Relaxed structures: amorphous Al44Hf24La21Y11 oxide

A learned potential made each cell by melting and quenching, and DFT then relaxed it at 0 K.

A cell of the glass, with its volume free (Al16Hf9La8O60Y4), relaxed in r2SCAN+rVV10:
97
Lattice="10.7888 0 0 0 10.7888 0 0 0 10.7888" pbc="T T T"
O 7.867 2.129 0.063
O 0.099 9.991 0.083
Al 4.921 3.801 0.254
Hf 10.784 5.617 0.293
O 2.28 1.302 0.442
O 4.989 1.816 0.419
O 0.2 3.542 0.367
O 6.483 4.655 0.508
Al 3.286 6.899 0.498
Al 1.89 10.183 0.517
O 2.695 8.6 0.947
Al 0.933 2.193 1.131
O 1.782 5.934 1.113
O 7.46 10.64 1.09
Al 6.551 1.379 1.253
O 10.406 7.595 1.404
O 10.227 1.344 1.582
Y 8.975 3.266 1.778
O 7.379 6.843 1.834
O 4.244 3.643 1.944
O 9.676 5.266 1.995
La 6.1 8.846 2.113
O 3.916 6.573 2.217
Y 3.543 1.513 2.371
O 1.78 10.561 2.404
O 6.974 2.612 2.49
O 1.692 2.837 2.611
Hf 2.682 4.828 2.615
O 5.446 0.344 2.784
Hf 9.134 7.11 2.976
La 5.925 5.028 3.094
La 1.863 8.102 3.199
O 7.848 8.638 3.658
Y 0.352 0.943 3.767
O 9.661 2.756 3.876
O 1.437 5.705 3.931
O 3.954 4.919 4.234
O 10.345 8.346 4.191
O 4.64 8.848 4.313
O 8.729 5.805 4.43
Al 4.91 10.579 4.4
O 3.477 0.767 4.547
O 9.313 0.224 4.584
La 7.527 1.86 4.655
Al 8.951 9.325 4.868
O 6.766 3.974 4.996
La 10.612 4.404 5.186
Al 2.744 5.339 5.445
O 1.971 3.661 5.48
O 2.75 7.168 5.532
O 6.032 0.208 5.629
Al 7.612 5.321 5.695
O 1.097 0.192 5.78
O 6.473 6.604 5.827
Al 4.147 8.139 5.885
Al 2.799 0.365 6.138
O 8.382 9.642 6.546
O 0.306 6.3 6.749
O 3.446 9.586 6.728
O 8.62 4.65 7.025
O 7.766 1.792 7.177
Al 2.214 3.187 7.206
O 3.116 4.856 7.219
La 10.112 0.677 7.285
O 3.146 1.62 7.307
O 0.407 2.881 7.368
O 4.658 7.364 7.436
Hf 6.764 0.055 7.477
Al 6.525 7.208 7.456
La 1.473 8.061 7.669
O 8.329 7.238 7.76
Hf 9.776 5.909 8.148
O 6.542 8.882 8.151
O 10.393 9.228 8.161
Al 8.584 8.906 8.34
O 5.257 0.426 8.726
Hf 4.206 5.581 8.701
O 6.263 5.887 8.748
La 7.341 3.439 8.906
O 8.315 10.643 8.951
O 2.25 2.968 9.138
Y 4.521 9.007 9.134
Al 0.475 3.092 9.225
O 4.95 3.471 9.205
O 0.331 4.818 9.153
Hf 3.62 1.487 9.414
O 3.089 7.206 9.432
O 10.232 1.674 9.509
O 0.121 7.156 9.629
O 2.828 10.354 9.657
O 8.757 5.36 10.01
O 8.497 8.288 10.198
Hf 7.156 6.525 10.622
Al 10.21 8.398 10.634
Hf 9.118 0.442 10.731
O 3.942 5.264 10.663
O 5.519 7.826 10.777

A cell of the glass, with its volume free (Al16Hf9La8O60Y4), relaxed in r2SCAN+rVV10:
97
Lattice="10.8306 0 0 0 10.8306 0 0 0 10.8306" pbc="T T T"
Hf 10.528 6.579 0.105
O 3.08 3.064 0.309
O 10.032 0.087 0.509
La 8.932 3.064 0.759
La 3.589 5.26 1.139
O 6.796 9.688 1.154
O 1.327 6.411 1.318
O 4.833 0.951 1.363
Al 0.818 10.734 1.401
O 9.166 8.245 1.498
Al 3.321 1.922 1.565
O 9.5 5.565 1.697
O 1.444 9.163 1.726
O 7.644 1.201 1.794
O 3.695 7.647 1.835
Hf 8.699 10.257 1.882
O 1.91 1.114 2.305
O 6.899 6.717 2.309
O 6.643 3.86 2.363
Al 1.994 7.69 2.388
Al 8.664 6.893 2.522
O 10.438 2.951 2.618
O 2.288 4.271 2.773
O 10.514 0.076 2.949
Hf 6.151 1.991 2.884
O 4.121 2.543 3.09
La 5.572 8.873 3.221
Al 0.486 1.656 3.324
Al 6.36 5.325 3.316
La 0.291 4.958 3.706
O 4.649 5.319 3.706
O 8.042 9.871 3.755
O 1.34 7.333 3.962
O 5.756 0.33 4.055
Al 3.499 3.981 4.066
O 9.193 7.121 4.187
O 3.612 9.229 4.384
La 3.395 0.604 4.646
La 10.44 9.156 4.645
O 7.284 2.181 4.692
O 7.415 5.188 4.727
O 1.174 1.672 4.93
Al 7.434 0.287 4.992
O 6.2 7.612 4.964
O 2.346 4.769 5.247
La 3.325 7.02 5.316
O 9.725 3.596 5.398
Al 8.008 3.669 5.407
O 4.127 3.005 5.601
O 9.154 0.265 5.749
Hf 7.852 7.035 5.844
O 0.974 9.84 6.383
O 6.716 10.312 6.46
Y 10.492 1.959 6.565
Al 2.752 3.912 6.747
Al 5.359 3.556 6.789
O 9.191 8.527 6.76
O 3.618 0.343 7.044
O 7.112 3.92 6.988
O 4.318 4.965 7.142
O 9.207 5.746 7.112
O 0.9 6.839 7.104
O 4.03 7.724 7.268
O 1.006 3.963 7.357
Al 1.978 10.726 7.522
O 6.728 6.975 7.591
Hf 8.409 10.337 7.64
Al 0.052 5.421 7.67
Y 5.151 9.448 7.827
O 8.611 1.515 7.87
O 5.706 2.208 7.902
Hf 0.36 8.529 7.994
O 3.168 2.864 8.145
O 1.049 1.194 8.224
Al 4.177 1.493 8.323
O 2.204 9.31 8.483
Al 7.39 2.546 8.557
Hf 7.834 5.544 8.6
Hf 4.509 6.347 8.672
O 10.117 10.172 8.751
O 7.02 9.875 9.186
O 8.314 3.829 9.37
O 4.514 0.225 9.487
O 0.086 5.247 9.497
Y 1.571 3.441 9.574
O 3.026 5.63 9.721
Al 0.115 0.627 9.777
O 6.06 5.647 9.786
O 8.738 6.811 9.848
O 4.719 8.157 9.78
O 0.601 8.032 9.944
O 7.07 1.871 10.178
O 10.675 2.34 10.249
O 1.634 0.096 10.647
Y 2.625 8.926 10.557
Hf 6.111 0.324 10.714
La 6.852 7.744 10.74

A cell of the glass, with its volume free (Al18Hf9La8O63Y4), relaxed in r2SCAN+rVV10:
102
Lattice="10.8538 0 0 0 10.8538 0 0 0 10.8538" pbc="T T T"
O 8.007 2.831 0.075
Hf 7.707 8.203 0.074
La 0.237 9.683 0.086
O 1.729 0.611 0.355
O 4.782 1.63 0.377
O 7.216 6.078 0.358
O 8.727 10.146 0.423
O 0.062 3.053 0.642
O 4.342 10.086 0.63
O 9.68 7.796 0.915
Al 4.608 3.271 1.001
O 2.864 3.618 1.051
O 7.112 0.8 1.645
O 2.677 7.64 1.61
Hf 4.518 8.272 1.573
O 4.903 6.057 1.715
Al 7.531 2.598 1.839
O 10.821 5.632 1.764
O 6.716 8.135 1.902
Al 8.846 0.131 2.093
O 8.047 4.333 2.13
Hf 5.157 0.487 2.202
O 10.683 10.655 2.225
O 5.782 2.853 2.348
Hf 9.997 3.88 2.417
La 1.484 1.461 2.509
O 9.136 1.98 2.464
Al 10.069 7.116 2.466
Hf 6.915 6.088 2.691
La 2.43 5.703 2.847
O 3.676 1.467 3.171
O 4.555 9.559 3.171
O 0.908 3.491 3.446
O 8.68 6.68 3.435
O 8.453 10.099 3.544
O 0.207 7.779 3.7
O 5.832 0.665 4.144
O 4.065 4.275 4.197
O 5.93 7.014 4.21
O 6.598 4.629 4.312
Hf 5.405 2.739 4.449
O 9.64 4.283 4.553
La 10.549 9.903 4.593
La 6.794 9.174 4.749
Al 4.887 5.731 4.897
O 3.423 6.767 4.888
Y 3.667 10.783 4.924
O 1.584 0.419 4.956
Al 0.504 3.977 5.082
O 1.069 5.624 5.106
O 7.262 2.533 5.383
Al 8.03 4.162 5.378
Y 9.99 6.713 5.468
O 8.968 8.552 5.881
Al 2.186 6.633 6.088
O 4.506 1.807 6.175
O 9.788 0.643 6.306
O 8.08 5.768 6.373
O 1.201 8.049 6.545
O 1.021 3.295 6.566
O 5.238 5.316 6.587
O 4.787 9.909 6.564
Hf 8.245 1.668 7.008
O 8.892 3.558 6.999
O 7.174 10.758 7
Al 5.511 0.663 7.195
Al 6.59 6.165 7.239
O 6.438 7.864 7.345
La 0.801 1.104 7.537
O 2.361 5.526 7.501
O 10.466 5.649 7.726
Y 8.698 9.187 7.891
Al 0.936 4.451 7.967
Al 8.827 5.009 7.966
O 6.381 2.104 8.079
La 4.619 3.753 8.218
O 3.343 7.923 8.238
Al 1.547 8.785 8.163
Hf 5.108 8.859 8.43
O 10.773 9.697 8.46
O 7.046 5.122 8.628
O 2.337 10.363 8.663
O 4.966 0.068 8.839
O 9.127 1.474 8.95
O 0.43 2.987 9.042
Al 2.627 6.434 9.082
O 8.837 7.462 9.321
O 2.91 2.442 9.386
O 7 9.388 9.436
O 4.098 5.65 9.592
O 1.285 7.647 9.581
O 9.184 4.538 9.717
O 1.5 5.049 9.772
Al 9.749 2.817 10.023
Hf 3.371 0.559 10.092
La 7.001 0.765 10.067
Y 10.503 6.312 10.247
Al 7.452 4.5 10.356
O 5.355 7.783 10.441
Al 1.69 3.387 10.48
O 5.683 4.137 10.72
Al 5.32 5.992 10.803

A cell of the glass, with its volume free (Al17Hf9La8O63Y5), relaxed in r2SCAN+rVV10:
102
Lattice="11.013 0 0 0 11.013 0 0 0 11.013" pbc="T T T"
La 2.372 8.598 0.003
O 1.908 5.768 0.095
O 7.866 7.585 0.324
Al 3.485 5.123 0.409
Al 6.181 6.765 0.437
Al 0.521 6.464 0.837
O 6.829 5.134 0.924
O 10.488 1.261 1.044
O 4.395 6.476 1.056
O 8.342 10.215 1.12
O 7.302 2.346 1.209
Al 10.072 10.557 1.229
O 5.364 0.053 1.29
Hf 3.916 1.785 1.257
Al 4.979 9.366 1.255
O 3.989 3.821 1.486
O 2.171 0.848 1.834
O 1.108 7.843 1.778
O 6.114 8.138 1.809
Al 7.863 8.59 1.894
Y 10.76 3.252 1.97
O 11.002 5.423 2.094
O 3.745 8.81 2.379
Y 5.953 4.057 2.695
Al 4.279 7.086 2.722
O 8.659 7.309 2.851
O 10.614 10.364 2.891
O 4.881 2.017 2.993
La 6.987 0.685 3.066
O 8.996 4.022 3.069
Al 1.562 7.891 3.469
Hf 9.744 5.868 3.585
O 5.504 6.071 3.553
O 7.605 9.442 3.566
Hf 1.229 0.466 3.746
O 2.878 6.728 3.8
O 0.428 2.36 3.851
O 1.786 9.484 4.208
O 0.117 7.287 4.323
O 6.798 2.914 4.455
La 6.74 7.536 4.814
La 9.758 9.417 4.818
O 2.822 1.003 4.857
O 5.615 10.975 4.994
O 10.774 4.854 5.109
O 8.397 0.53 5.161
La 9.062 2.823 5.169
Y 3.706 9.874 5.198
O 3.723 4.45 5.352
La 4.792 2.314 5.507
Al 3.526 6.256 5.532
O 8.815 6.504 5.535
O 4.506 7.828 5.545
O 0.121 0.242 5.552
La 1.572 3.551 5.705
Al 0.072 6.48 6.027
Al 6.992 0.018 6.088
O 1.832 6.185 6.292
O 10.837 8.171 6.702
O 7.345 9.382 6.674
O 10.709 2.649 6.984
O 6.61 1.365 7.126
O 8.132 3.887 7.15
O 6.517 6.347 7.254
Hf 8.426 5.837 7.442
O 3.913 10.064 7.38
Hf 10.942 0.68 7.486
O 3.948 6.262 7.606
O 10.534 5.747 7.652
O 2.903 1.665 7.762
Al 6.939 2.851 7.944
O 5.379 3.679 7.978
Al 2.258 6.043 8.048
O 1.219 10.245 8.073
O 9.629 10.346 8.107
Al 8.156 9.457 8.244
O 1.924 4.293 8.327
La 5.248 8.429 8.337
Al 2.826 10.99 8.336
Al 5.264 5.447 8.488
O 8.867 7.869 8.619
Hf 0.031 8.548 8.561
O 1.774 7.574 8.833
Y 10.827 3.877 8.917
Hf 3.541 2.958 9.209
O 0.222 1.66 9.274
O 6.918 10.022 9.271
O 7.6 2.513 9.522
O 8.478 5.345 9.509
O 5.897 6.609 9.706
O 4.123 4.776 9.829
O 2.724 10.915 10.098
Al 8.907 6.946 10.163
O 4.84 1.879 10.369
O 10.608 7.163 10.49
Y 6.737 0.694 10.593
O 4.584 8.937 10.622
O 2.329 2.607 10.818
Hf 1.118 0.898 10.869
O 0.198 10.007 10.932
Hf 8.006 3.806 11.008
O 9.976 3.809 11.007

A cell of the glass, with its volume free (Al16Hf9La8O60Y4), relaxed in r2SCAN+rVV10:
97
Lattice="10.8907 0 0 0 10.8907 0 0 0 10.8907" pbc="T T T"
O 1.199 8.633 0.023
Hf 10.046 8.24 0.104
O 6.429 10.115 0.218
O 7.995 8.044 0.293
Hf 3.079 8.046 0.46
Al 0.282 4.87 0.722
Hf 4.84 0.29 0.877
O 3.908 3.873 1.126
O 5.226 7.602 1.095
La 9.301 1.307 1.263
O 10.103 3.621 1.316
O 3.213 9.955 1.336
O 0.812 0.697 1.378
Al 6.631 8.737 1.442
O 7.218 2.68 1.48
Y 8.226 5.887 1.829
O 10.367 7.691 2.165
O 0.842 5.396 2.337
O 2.565 7.385 2.343
O 4.773 1.68 2.37
Y 4.429 5.822 2.378
O 5.643 9.894 2.543
O 8.815 10.321 2.495
Al 3.494 2.903 2.57
O 6.447 5.037 2.62
O 1.787 2.757 2.784
O 7.622 7.942 2.79
Al 0.965 7.041 2.985
Al 9.216 8.704 3.02
Hf 1.114 0.816 3.339
Hf 0.005 3.734 3.314
Hf 6.234 3.119 3.356
O 10.293 1.813 3.545
O 9.093 4.631 3.616
O 1.033 9.733 3.642
O 4.352 3.916 3.721
La 3.609 9.133 3.682
O 4.594 7.103 4.157
La 7.162 10.387 4.211
O 2.824 0.902 4.381
O 7.178 1.666 4.422
O 1.092 7.224 4.747
O 9.648 8.732 4.666
O 0.652 4.067 5.215
Al 8.321 4.665 5.178
Al 0.576 8.96 5.173
O 6.686 3.988 5.278
O 7.898 6.318 5.402
O 4.948 10.483 5.478
La 5.58 6.129 5.847
Al 3.282 0.21 5.876
O 2.378 9.499 5.902
O 9.118 3.651 6.428
O 0.438 1.388 6.504
Al 10.817 3.05 6.478
Y 1.497 5.724 6.498
Y 8.786 7.86 6.505
O 7.338 9.482 6.492
O 10.702 9.358 6.762
Al 5.688 9.769 6.912
La 7.369 2.032 6.982
O 3.677 5.087 6.963
O 4.807 8.28 7.228
O 10.482 6.593 7.254
O 3.412 0.268 7.612
O 5.126 2.416 7.613
Al 10.877 0.258 7.787
O 0.494 3.922 7.926
O 1.892 7.45 7.914
Hf 3.033 9.069 7.936
O 9.116 0.555 8.015
Al 4.231 3.832 8.013
Al 0.284 8.193 8.047
O 7.344 6.661 8.072
O 5.924 10.879 8.259
O 1.126 9.877 8.666
Al 4.535 1.098 8.817
La 9.051 5.275 8.833
O 9.684 8.185 9.008
O 3.011 3.136 9.058
Al 1.268 2.987 9.19
O 7.804 3.146 9.158
La 7.933 9.991 9.276
O 0.636 1.371 9.377
O 4.995 4.532 9.51
La 5.71 6.857 9.677
O 3.938 8.716 9.681
O 3.35 0.521 10.195
O 5.472 1.697 10.305
Al 3.262 4.392 10.482
Hf 6.512 3.421 10.599
O 1.428 4.124 10.567
Hf 1.453 10.755 10.595
O 9.912 10.263 10.736
O 7.303 5.317 10.769
O 3.32 6.144 10.762
O 10.182 6.093 10.854

A cell of the glass, with its volume free (Al16Hf9La8O60Y4), relaxed in r2SCAN+rVV10:
97
Lattice="10.8275 0 0 0 10.8275 0 0 0 10.8275" pbc="T T T"
O 8.497 1.257 0.188
Hf 4.96 2.121 0.29
Hf 9.842 2.941 0.294
O 0.415 4.635 0.368
O 5.387 7.819 0.395
O 2.975 2.526 0.46
Hf 7.494 8.038 0.628
O 5.875 0.455 0.878
O 3.015 5.053 0.972
O 1.252 7.494 1.019
O 9.31 7.304 1.139
O 8.752 4.329 1.196
O 0.149 1.525 1.282
Al 7.518 0.479 1.482
Y 10.593 8.979 1.798
Al 5.078 7.438 2.101
O 8.281 9.8 2.051
O 4.842 2.987 2.232
Al 4.068 4.599 2.291
Y 1.172 5.661 2.261
O 5.386 5.705 2.261
O 6.795 7.746 2.56
O 1.603 10.395 2.559
O 7.266 1.546 2.942
La 7.712 5.304 3.068
O 3.925 8.234 3.123
Hf 0.769 1.512 3.161
O 0.621 3.508 3.211
Al 5.755 2.314 3.555
O 2.961 5.08 3.557
O 1.239 7.796 3.583
Al 2.451 9.117 3.554
O 9.909 0.942 3.996
O 8.938 3.582 3.957
O 10.208 5.863 3.99
Hf 7.65 8.864 4.076
Al 8.482 1.968 4.162
O 9.741 8.719 4.332
O 6.228 3.738 4.488
Al 10.475 4.172 4.59
O 5.995 9.796 4.586
O 4.903 1.281 4.675
Al 10.809 7.358 4.698
O 1.758 1.623 4.902
O 7.196 7.211 5.094
Al 2.747 4.819 5.237
O 2.674 9.71 5.204
Al 3.397 1.761 5.407
O 7.883 1.596 5.739
O 3.778 3.49 5.704
O 1.093 4.533 5.699
La 4.681 8.063 5.709
O 7.939 9.724 6.034
Al 5.524 3.772 6.104
La 10.031 10.56 6.11
Hf 6.332 0.29 6.208
O 3.364 6.092 6.261
O 9.777 3.846 6.389
O 0.38 6.981 6.39
Al 2.803 10.16 6.939
Al 10.579 5.332 7.033
O 4.715 10.183 7.025
O 3.056 1.225 7.073
O 5.631 2.251 7.099
O 6.41 4.752 7.254
La 7.86 7.589 7.416
La 0.894 2.549 7.493
O 2.959 8.461 7.52
Y 8.022 3.057 7.655
Hf 2.096 6.729 7.703
O 1.183 10.392 7.799
O 9.667 1.288 7.939
O 9.273 5.987 7.971
O 5.664 7.642 7.987
O 9.513 9.322 8.138
O 7.078 0.383 8.199
Al 4.218 2.089 8.168
O 0.956 4.961 8.325
O 3.335 3.54 8.607
Al 0.276 9.28 8.877
O 0.834 7.67 9.172
Hf 8.69 0.066 9.305
O 9.151 3.653 9.397
La 5.454 5.634 9.359
La 5.116 9.569 9.427
O 4.221 0.994 9.535
O 2.995 6.312 9.532
O 0.857 2.496 9.736
O 5.87 3.413 10.036
O 7.535 6.604 10.026
Y 9.593 5.805 10.146
O 7.503 9.469 10.131
Hf 2.154 4.125 10.188
O 2.91 9.27 10.33
Al 2.18 7.69 10.417
O 10.629 10.029 10.421
La 1.868 0.532 10.756
